Relaxed structures from a DFT study of the reaction C2H5* → H* + C2H4(g) (β-hydride elimination; the group's β H atom goes to a surface Si atom that is two bonds from its site) at the two atoms of one dimer (Si-C2H5 and Si-H) on otherwise clean Si(001)-2×1

They can include metastable forms and reference structures, such as a clean host or a free molecule. Learned potentials proposed many of the starting structures, and made any amorphous part.

A slab (C2H38Si112), relaxed in r2SCAN+rVV10 with the first 64 atoms held:
152
Lattice="15.3748 0 0 0 15.3748 0 0 0 25" pbc="T T F"
H 1.922 0.789 6
H 5.766 0.789 6
H 9.609 0.789 6
H 13.453 0.789 6
H 1.922 3.055 6
H 5.766 3.055 6
H 9.609 3.055 6
H 13.453 3.055 6
H 1.922 4.633 6
H 5.766 4.633 6
H 9.609 4.633 6
H 13.453 4.633 6
H 1.922 6.899 6
H 5.766 6.899 6
H 9.609 6.899 6
H 13.453 6.899 6
H 1.922 8.476 6
H 5.766 8.476 6
H 9.609 8.476 6
H 13.453 8.476 6
H 1.922 10.742 6
H 5.766 10.742 6
H 9.609 10.742 6
H 13.453 10.742 6
H 1.922 12.32 6
H 5.766 12.32 6
H 9.609 12.32 6
H 13.453 12.32 6
H 1.922 14.586 6
H 5.766 14.586 6
H 9.609 14.586 6
H 13.453 14.586 6
Si 1.922 1.922 6.968
Si 5.766 1.922 6.968
Si 9.609 1.922 6.968
Si 13.453 1.922 6.968
Si 1.922 5.766 6.968
Si 5.766 5.766 6.968
Si 9.609 5.766 6.968
Si 13.453 5.766 6.968
Si 1.922 9.609 6.968
Si 5.766 9.609 6.968
Si 9.609 9.609 6.968
Si 13.453 9.609 6.968
Si 1.922 13.453 6.968
Si 5.766 13.453 6.968
Si 9.609 13.453 6.968
Si 13.453 13.453 6.968
Si 0 1.922 8.327
Si 3.844 1.922 8.327
Si 7.687 1.922 8.327
Si 11.531 1.922 8.327
Si 0 5.766 8.327
Si 3.844 5.766 8.327
Si 7.687 5.766 8.327
Si 11.531 5.766 8.327
Si 0 9.609 8.327
Si 3.844 9.609 8.327
Si 7.687 9.609 8.327
Si 11.531 9.609 8.327
Si 0 13.453 8.327
Si 3.844 13.453 8.327
Si 7.687 13.453 8.327
Si 11.531 13.453 8.327
Si 3.908 0 9.682
Si 7.672 0 9.687
Si 11.594 0 9.683
Si 15.357 0 9.687
Si 3.866 3.844 9.686
Si 7.628 3.845 9.689
Si 11.543 3.842 9.685
Si 15.316 3.841 9.677
Si 3.907 7.687 9.684
Si 7.659 7.687 9.68
Si 11.589 7.687 9.677
Si 15.36 7.687 9.684
Si 3.865 11.531 9.687
Si 7.629 11.53 9.689
Si 11.543 11.533 9.684
Si 15.316 11.534 9.678
Si 1.953 -0.001 10.941
Si 9.642 -0.001 10.945
Si 1.894 3.842 10.938
Si 1.953 7.687 10.942
Si 9.63 7.687 10.925
Si 1.893 11.532 10.939
Si 9.583 3.849 10.958
Si 9.583 11.523 10.957
Si 5.794 0.001 11.143
Si 13.479 0 11.144
Si 13.427 3.831 11.125
Si 5.788 7.688 11.149
Si 13.477 7.688 11.131
Si 13.427 11.545 11.125
Si 5.74 3.85 11.151
Si 5.74 11.525 11.15
Si 1.919 1.922 12.266
Si 9.604 1.919 12.277
Si 1.921 5.762 12.267
Si 9.573 5.781 12.262
Si 1.921 9.611 12.267
Si 9.574 9.592 12.262
Si 1.919 13.452 12.268
Si 9.605 13.453 12.276
Si 13.465 5.751 12.519
Si 13.464 9.624 12.518
Si 5.76 1.922 12.552
Si 13.45 1.922 12.553
Si 5.775 5.77 12.566
Si 5.776 9.606 12.565
Si 5.761 13.453 12.551
Si 13.449 13.454 12.554
Si 11.433 5.799 13.743
Si 11.433 9.578 13.744
Si 3.731 1.815 13.804
Si 11.422 1.805 13.815
Si 0.106 2.028 13.803
Si 7.784 2.021 13.813
Si 0.099 5.639 13.79
Si 7.812 5.737 13.812
Si 3.734 5.873 13.805
Si 3.735 9.506 13.804
Si 7.813 9.64 13.812
Si 0.098 9.734 13.79
Si 0.105 13.346 13.804
Si 7.786 13.355 13.81
Si 3.733 13.564 13.806
Si 11.421 13.572 13.814
Si 0.993 -0.002 14.539
Si 8.676 0.002 14.55
Si 2.845 3.845 14.538
Si 10.495 3.815 14.531
Si 0.947 7.688 14.502
Si 2.847 11.534 14.538
Si 10.494 11.563 14.533
Si 8.383 7.689 15.028
Si 10.78 7.688 14.985
Si 8.286 3.867 15.224
Si 3.15 7.69 15.234
Si 8.285 11.51 15.224
Si 3.216 0.002 15.268
Si 10.903 0.001 15.279
Si 0.62 3.84 15.266
Si 0.62 11.533 15.268
H 11.364 7.688 16.358
H 5.859 6.816 16.511
H 5.865 8.577 16.515
C 7.825 7.689 16.835
C 6.307 7.694 16.984
H 8.261 6.809 17.319
H 8.265 8.568 17.318
H 6.003 7.692 18.033

A slab (C2H38Si112), relaxed in r2SCAN+rVV10 with the first 64 atoms held:
152
Lattice="15.3748 0 0 0 15.3748 0 0 0 25" pbc="T T F"
H 1.922 0.789 6
H 5.766 0.789 6
H 9.609 0.789 6
H 13.453 0.789 6
H 1.922 3.055 6
H 5.766 3.055 6
H 9.609 3.055 6
H 13.453 3.055 6
H 1.922 4.633 6
H 5.766 4.633 6
H 9.609 4.633 6
H 13.453 4.633 6
H 1.922 6.899 6
H 5.766 6.899 6
H 9.609 6.899 6
H 13.453 6.899 6
H 1.922 8.476 6
H 5.766 8.476 6
H 9.609 8.476 6
H 13.453 8.476 6
H 1.922 10.742 6
H 5.766 10.742 6
H 9.609 10.742 6
H 13.453 10.742 6
H 1.922 12.32 6
H 5.766 12.32 6
H 9.609 12.32 6
H 13.453 12.32 6
H 1.922 14.586 6
H 5.766 14.586 6
H 9.609 14.586 6
H 13.453 14.586 6
Si 1.922 1.922 6.968
Si 5.766 1.922 6.968
Si 9.609 1.922 6.968
Si 13.453 1.922 6.968
Si 1.922 5.766 6.968
Si 5.766 5.766 6.968
Si 9.609 5.766 6.968
Si 13.453 5.766 6.968
Si 1.922 9.609 6.968
Si 5.766 9.609 6.968
Si 9.609 9.609 6.968
Si 13.453 9.609 6.968
Si 1.922 13.453 6.968
Si 5.766 13.453 6.968
Si 9.609 13.453 6.968
Si 13.453 13.453 6.968
Si 0 1.922 8.327
Si 3.844 1.922 8.327
Si 7.687 1.922 8.327
Si 11.531 1.922 8.327
Si 0 5.766 8.327
Si 3.844 5.766 8.327
Si 7.687 5.766 8.327
Si 11.531 5.766 8.327
Si 0 9.609 8.327
Si 3.844 9.609 8.327
Si 7.687 9.609 8.327
Si 11.531 9.609 8.327
Si 0 13.453 8.327
Si 3.844 13.453 8.327
Si 7.687 13.453 8.327
Si 11.531 13.453 8.327
Si 3.86 0 9.687
Si 7.623 0 9.682
Si 11.546 0 9.687
Si 15.311 0 9.683
Si 3.905 3.842 9.679
Si 7.674 3.843 9.686
Si 11.588 3.844 9.688
Si 15.354 3.843 9.685
Si 3.86 7.687 9.684
Si 7.629 7.687 9.678
Si 11.558 7.687 9.679
Si 15.311 7.687 9.681
Si 3.905 11.533 9.679
Si 7.674 11.532 9.686
Si 11.588 11.53 9.688
Si 15.354 11.532 9.685
Si 1.89 0 10.942
Si 9.575 0 10.942
Si 1.951 3.842 10.937
Si 1.89 7.688 10.939
Si 9.589 7.687 10.926
Si 1.951 11.533 10.937
Si 9.634 3.85 10.958
Si 9.635 11.525 10.958
Si 5.739 0 11.144
Si 13.425 0 11.143
Si 5.792 3.837 11.132
Si 13.479 3.846 11.146
Si 5.742 7.687 11.133
Si 13.431 7.687 11.145
Si 5.792 11.537 11.132
Si 13.479 11.529 11.146
Si 1.924 1.923 12.267
Si 9.608 1.919 12.276
Si 1.922 5.763 12.263
Si 9.645 5.781 12.263
Si 1.923 9.612 12.263
Si 9.645 9.593 12.262
Si 1.925 13.452 12.268
Si 9.608 13.456 12.278
Si 5.759 5.761 12.531
Si 5.758 9.614 12.531
Si 5.769 1.923 12.553
Si 13.456 1.92 12.553
Si 13.448 5.764 12.555
Si 13.448 9.61 12.556
Si 5.769 13.452 12.552
Si 13.456 13.454 12.553
Si 0.111 1.815 13.806
Si 7.792 1.805 13.817
Si 3.741 2.032 13.802
Si 11.428 2.019 13.809
Si 3.739 5.656 13.794
Si 11.414 5.718 13.801
Si 7.798 5.816 13.758
Si 0.107 5.871 13.798
Si 0.108 9.502 13.799
Si 7.798 9.558 13.757
Si 3.738 9.72 13.795
Si 11.414 9.656 13.8
Si 3.741 13.344 13.803
Si 11.429 13.357 13.81
Si 0.111 13.557 13.806
Si 7.792 13.57 13.817
Si 2.865 0 14.539
Si 10.53 0 14.55
Si 0.997 3.846 14.538
Si 8.718 3.817 14.53
Si 2.859 7.688 14.527
Si 0.998 11.526 14.538
Si 8.716 11.558 14.53
Si 8.468 7.687 15.042
Si 10.871 7.687 14.983
Si 10.927 3.862 15.224
Si 10.927 11.512 15.222
Si 0.642 -0.001 15.259
Si 8.304 0 15.283
Si 3.224 3.847 15.264
Si 0.638 7.686 15.254
Si 3.225 11.529 15.265
H 5.776 6.825 16.241
H 5.791 8.59 16.25
H 11.381 7.688 16.388
C 6.177 7.701 16.759
C 7.706 7.689 16.773
H 8.082 6.807 17.301
H 8.096 8.561 17.307
H 5.77 7.699 17.773

A slab (H34Si112), relaxed in r2SCAN+rVV10 with the first 64 atoms held:
146
Lattice="15.3748 0 0 0 15.3748 0 0 0 25" pbc="T T F"
H 1.922 0.789 6
H 5.766 0.789 6
H 9.609 0.789 6
H 13.453 0.789 6
H 1.922 3.055 6
H 5.766 3.055 6
H 9.609 3.055 6
H 13.453 3.055 6
H 1.922 4.633 6
H 5.766 4.633 6
H 9.609 4.633 6
H 13.453 4.633 6
H 1.922 6.899 6
H 5.766 6.899 6
H 9.609 6.899 6
H 13.453 6.899 6
H 1.922 8.476 6
H 5.766 8.476 6
H 9.609 8.476 6
H 13.453 8.476 6
H 1.922 10.742 6
H 5.766 10.742 6
H 9.609 10.742 6
H 13.453 10.742 6
H 1.922 12.32 6
H 5.766 12.32 6
H 9.609 12.32 6
H 13.453 12.32 6
H 1.922 14.586 6
H 5.766 14.586 6
H 9.609 14.586 6
H 13.453 14.586 6
Si 1.922 1.922 6.968
Si 5.766 1.922 6.968
Si 9.609 1.922 6.968
Si 13.453 1.922 6.968
Si 1.922 5.766 6.968
Si 5.766 5.766 6.968
Si 9.609 5.766 6.968
Si 13.453 5.766 6.968
Si 1.922 9.609 6.968
Si 5.766 9.609 6.968
Si 9.609 9.609 6.968
Si 13.453 9.609 6.968
Si 1.922 13.453 6.968
Si 5.766 13.453 6.968
Si 9.609 13.453 6.968
Si 13.453 13.453 6.968
Si 0 1.922 8.327
Si 3.844 1.922 8.327
Si 7.687 1.922 8.327
Si 11.531 1.922 8.327
Si 0 5.766 8.327
Si 3.844 5.766 8.327
Si 7.687 5.766 8.327
Si 11.531 5.766 8.327
Si 0 9.609 8.327
Si 3.844 9.609 8.327
Si 7.687 9.609 8.327
Si 11.531 9.609 8.327
Si 0 13.453 8.327
Si 3.844 13.453 8.327
Si 7.687 13.453 8.327
Si 11.531 13.453 8.327
Si 3.867 -0.001 9.692
Si 7.632 -0.001 9.69
Si 11.542 0.001 9.692
Si 15.311 -0.001 9.682
Si 3.896 3.84 9.673
Si 7.667 3.846 9.682
Si 11.586 3.849 9.687
Si 15.354 3.843 9.68
Si 3.86 7.687 9.681
Si 7.637 7.688 9.681
Si 11.563 7.688 9.677
Si 15.315 7.687 9.679
Si 3.9 11.534 9.675
Si 7.671 11.531 9.69
Si 11.583 11.524 9.694
Si 15.354 11.532 9.684
Si 1.947 3.839 10.937
Si 1.894 7.688 10.94
Si 9.599 7.705 10.933
Si 1.95 11.534 10.937
Si 1.891 15.372 10.94
Si 9.625 3.85 10.955
Si 9.624 11.539 10.972
Si 9.58 15.365 10.965
Si 5.781 3.824 11.121
Si 13.481 3.84 11.137
Si 5.745 7.693 11.127
Si 13.436 7.693 11.14
Si 13.481 11.534 11.14
Si 5.781 11.551 11.127
Si 13.425 15.368 11.142
Si 5.747 15.364 11.154
Si 1.921 1.92 12.266
Si 9.617 1.928 12.284
Si 1.92 5.762 12.259
Si 9.675 5.796 12.263
Si 1.923 9.612 12.263
Si 9.664 9.592 12.289
Si 1.926 13.451 12.272
Si 9.606 13.459 12.31
Si 13.457 1.918 12.544
Si 5.719 5.752 12.503
Si 13.467 5.762 12.536
Si 5.742 9.623 12.516
Si 13.451 9.616 12.546
Si 5.764 1.921 12.554
Si 5.79 13.447 12.575
Si 13.442 13.451 12.555
Si 7.745 5.736 13.737
Si 0.106 1.81 13.802
Si 7.789 1.801 13.817
Si 3.733 2.026 13.802
Si 11.436 2.007 13.8
Si 3.725 5.648 13.802
Si 11.454 5.696 13.799
Si 0.111 5.869 13.795
Si 0.107 9.508 13.791
Si 3.736 9.729 13.8
Si 7.763 9.723 13.755
Si 11.443 9.72 13.817
Si 3.747 13.342 13.803
Si 11.436 13.299 13.835
Si 7.827 13.47 13.825
Si 0.102 13.557 13.799
Si 0.985 3.839 14.538
Si 8.773 3.789 14.531
Si 2.862 7.692 14.525
Si 8.613 7.723 14.509
Si 0.992 11.533 14.537
Si 10.567 15.337 14.528
Si 2.855 15.367 14.535
Si 10.956 7.701 14.937
Si 8.537 11.556 15.035
Si 10.981 3.852 15.238
Si 0.64 7.691 15.242
Si 8.343 15.343 15.199
Si 3.211 3.837 15.266
Si 3.217 11.535 15.269
Si 10.958 11.505 15.325
Si 0.631 15.37 15.257
H 11.208 7.682 16.408
H 7.839 11.475 16.354

A slab (H36Si112), relaxed in r2SCAN+rVV10 with the first 64 atoms held:
148
Lattice="15.3748 0 0 0 15.3748 0 0 0 25" pbc="T T F"
H 1.922 0.789 6
H 5.766 0.789 6
H 9.609 0.789 6
H 13.453 0.789 6
H 1.922 3.055 6
H 5.766 3.055 6
H 9.609 3.055 6
H 13.453 3.055 6
H 1.922 4.633 6
H 5.766 4.633 6
H 9.609 4.633 6
H 13.453 4.633 6
H 1.922 6.899 6
H 5.766 6.899 6
H 9.609 6.899 6
H 13.453 6.899 6
H 1.922 8.476 6
H 5.766 8.476 6
H 9.609 8.476 6
H 13.453 8.476 6
H 1.922 10.742 6
H 5.766 10.742 6
H 9.609 10.742 6
H 13.453 10.742 6
H 1.922 12.32 6
H 5.766 12.32 6
H 9.609 12.32 6
H 13.453 12.32 6
H 1.922 14.586 6
H 5.766 14.586 6
H 9.609 14.586 6
H 13.453 14.586 6
Si 1.922 1.922 6.968
Si 5.766 1.922 6.968
Si 9.609 1.922 6.968
Si 13.453 1.922 6.968
Si 1.922 5.766 6.968
Si 5.766 5.766 6.968
Si 9.609 5.766 6.968
Si 13.453 5.766 6.968
Si 1.922 9.609 6.968
Si 5.766 9.609 6.968
Si 9.609 9.609 6.968
Si 13.453 9.609 6.968
Si 1.922 13.453 6.968
Si 5.766 13.453 6.968
Si 9.609 13.453 6.968
Si 13.453 13.453 6.968
Si 0 1.922 8.327
Si 3.844 1.922 8.327
Si 7.687 1.922 8.327
Si 11.531 1.922 8.327
Si 0 5.766 8.327
Si 3.844 5.766 8.327
Si 7.687 5.766 8.327
Si 11.531 5.766 8.327
Si 0 9.609 8.327
Si 3.844 9.609 8.327
Si 7.687 9.609 8.327
Si 11.531 9.609 8.327
Si 0 13.453 8.327
Si 3.844 13.453 8.327
Si 7.687 13.453 8.327
Si 11.531 13.453 8.327
Si 3.865 0 9.687
Si 7.63 -0.001 9.687
Si 11.546 0.001 9.687
Si 15.315 0.002 9.68
Si 3.903 3.842 9.678
Si 7.674 3.842 9.686
Si 11.588 3.844 9.688
Si 15.352 3.843 9.688
Si 3.863 7.687 9.684
Si 7.636 7.689 9.684
Si 11.556 7.687 9.681
Si 15.315 7.686 9.679
Si 3.903 11.532 9.679
Si 7.663 11.531 9.681
Si 11.583 11.529 9.684
Si 15.356 11.531 9.686
Si 1.893 0.001 10.94
Si 1.95 3.844 10.937
Si 1.893 7.687 10.938
Si 9.595 7.696 10.943
Si 1.951 11.533 10.94
Si 9.625 11.52 10.943
Si 9.635 3.848 10.958
Si 9.584 15.37 10.956
Si 13.428 0.009 11.135
Si 5.789 3.835 11.131
Si 13.475 3.847 11.149
Si 5.745 7.689 11.135
Si 13.433 7.682 11.137
Si 5.785 11.535 11.135
Si 13.474 11.529 11.138
Si 5.742 15.371 11.146
Si 1.924 1.924 12.265
Si 9.608 1.921 12.288
Si 1.922 5.765 12.264
Si 9.641 5.778 12.264
Si 1.922 9.61 12.264
Si 9.609 9.608 12.27
Si 9.577 13.439 12.262
Si 1.926 13.455 12.269
Si 5.752 5.758 12.528
Si 5.762 9.612 12.538
Si 13.457 9.605 12.541
Si 13.465 13.461 12.532
Si 5.765 1.922 12.552
Si 13.45 1.922 12.558
Si 13.443 5.767 12.56
Si 5.775 13.45 12.555
Si 0.11 1.818 13.802
Si 7.785 1.805 13.823
Si 3.737 2.031 13.803
Si 11.427 2.034 13.829
Si 3.737 5.655 13.799
Si 11.406 5.714 13.806
Si 7.789 5.797 13.753
Si 0.106 5.874 13.798
Si 0.107 9.499 13.797
Si 7.799 9.607 13.768
Si 11.419 9.608 13.77
Si 3.739 9.719 13.796
Si 3.746 13.348 13.803
Si 11.424 13.42 13.754
Si 7.81 13.499 13.801
Si 0.109 13.564 13.802
Si 2.859 0 14.538
Si 10.488 0.029 14.546
Si 0.996 3.848 14.535
Si 8.716 3.81 14.546
Si 2.86 7.689 14.531
Si 0.99 11.53 14.531
Si 8.433 7.693 14.996
Si 10.838 7.676 14.989
Si 8.378 11.539 14.987
Si 10.782 11.522 14.996
Si 10.927 3.871 15.246
Si 8.272 15.342 15.243
Si 0.634 0.003 15.259
Si 3.22 3.845 15.265
Si 0.636 7.686 15.255
Si 3.213 11.532 15.256
H 7.876 7.668 16.379
H 11.353 7.697 16.389
H 7.86 11.52 16.387
H 11.338 11.545 16.38

A slab (H34Si112), relaxed in r2SCAN+rVV10 with the first 64 atoms held:
146
Lattice="15.3748 0 0 0 15.3748 0 0 0 25" pbc="T T F"
H 1.922 0.789 6
H 5.766 0.789 6
H 9.609 0.789 6
H 13.453 0.789 6
H 1.922 3.055 6
H 5.766 3.055 6
H 9.609 3.055 6
H 13.453 3.055 6
H 1.922 4.633 6
H 5.766 4.633 6
H 9.609 4.633 6
H 13.453 4.633 6
H 1.922 6.899 6
H 5.766 6.899 6
H 9.609 6.899 6
H 13.453 6.899 6
H 1.922 8.476 6
H 5.766 8.476 6
H 9.609 8.476 6
H 13.453 8.476 6
H 1.922 10.742 6
H 5.766 10.742 6
H 9.609 10.742 6
H 13.453 10.742 6
H 1.922 12.32 6
H 5.766 12.32 6
H 9.609 12.32 6
H 13.453 12.32 6
H 1.922 14.586 6
H 5.766 14.586 6
H 9.609 14.586 6
H 13.453 14.586 6
Si 1.922 1.922 6.968
Si 5.766 1.922 6.968
Si 9.609 1.922 6.968
Si 13.453 1.922 6.968
Si 1.922 5.766 6.968
Si 5.766 5.766 6.968
Si 9.609 5.766 6.968
Si 13.453 5.766 6.968
Si 1.922 9.609 6.968
Si 5.766 9.609 6.968
Si 9.609 9.609 6.968
Si 13.453 9.609 6.968
Si 1.922 13.453 6.968
Si 5.766 13.453 6.968
Si 9.609 13.453 6.968
Si 13.453 13.453 6.968
Si 0 1.922 8.327
Si 3.844 1.922 8.327
Si 7.687 1.922 8.327
Si 11.531 1.922 8.327
Si 0 5.766 8.327
Si 3.844 5.766 8.327
Si 7.687 5.766 8.327
Si 11.531 5.766 8.327
Si 0 9.609 8.327
Si 3.844 9.609 8.327
Si 7.687 9.609 8.327
Si 11.531 9.609 8.327
Si 0 13.453 8.327
Si 3.844 13.453 8.327
Si 7.687 13.453 8.327
Si 11.531 13.453 8.327
Si 3.865 0 9.686
Si 7.63 -0.001 9.687
Si 11.545 0 9.686
Si 15.315 0.002 9.678
Si 3.903 3.842 9.678
Si 7.673 3.843 9.686
Si 11.588 3.845 9.687
Si 15.353 3.843 9.686
Si 3.861 7.687 9.683
Si 7.634 7.689 9.684
Si 11.551 7.687 9.684
Si 15.314 7.686 9.678
Si 3.904 11.532 9.679
Si 7.668 11.531 9.685
Si 11.584 11.529 9.685
Si 15.357 11.531 9.684
Si 1.893 0.001 10.938
Si 1.95 3.843 10.938
Si 1.892 7.687 10.939
Si 1.952 11.532 10.939
Si 9.634 3.849 10.956
Si 9.589 7.693 10.951
Si 9.63 11.525 10.952
Si 9.584 15.369 10.956
Si 13.429 0.009 11.132
Si 5.789 3.835 11.132
Si 13.477 3.846 11.145
Si 5.742 7.689 11.134
Si 13.432 7.68 11.136
Si 5.786 11.539 11.136
Si 13.477 11.53 11.134
Si 5.742 15.372 11.145
Si 1.923 1.922 12.266
Si 9.609 1.922 12.28
Si 1.919 5.765 12.266
Si 9.641 5.776 12.274
Si 1.922 9.61 12.264
Si 9.61 9.609 12.278
Si 9.577 13.444 12.274
Si 1.924 13.454 12.265
Si 5.746 5.758 12.528
Si 5.753 9.611 12.534
Si 13.465 9.606 12.534
Si 13.473 13.46 12.528
Si 5.766 1.922 12.553
Si 13.452 1.921 12.553
Si 13.445 5.764 12.557
Si 5.773 13.455 12.557
Si 0.108 1.813 13.802
Si 7.79 1.808 13.816
Si 3.736 2.029 13.803
Si 11.428 2.035 13.816
Si 3.733 5.654 13.802
Si 11.414 5.706 13.806
Si 7.776 5.795 13.762
Si 0.104 5.871 13.799
Si 0.108 9.498 13.799
Si 7.784 9.618 13.768
Si 11.435 9.601 13.768
Si 3.735 9.72 13.798
Si 3.74 13.347 13.799
Si 11.443 13.423 13.763
Si 7.804 13.513 13.807
Si 0.111 13.563 13.801
Si 2.853 -0.001 14.537
Si 10.499 0.029 14.544
Si 0.992 3.843 14.535
Si 8.717 3.814 14.544
Si 2.856 7.688 14.533
Si 0.987 11.529 14.533
Si 8.459 7.698 14.937
Si 10.761 11.521 14.939
Si 10.855 7.67 14.987
Si 8.364 11.55 14.987
Si 10.932 3.865 15.243
Si 8.285 15.354 15.245
Si 0.628 0.001 15.265
Si 3.215 3.842 15.265
Si 0.633 7.684 15.258
Si 3.211 11.533 15.257
H 11.362 7.694 16.389
H 7.856 11.524 16.388
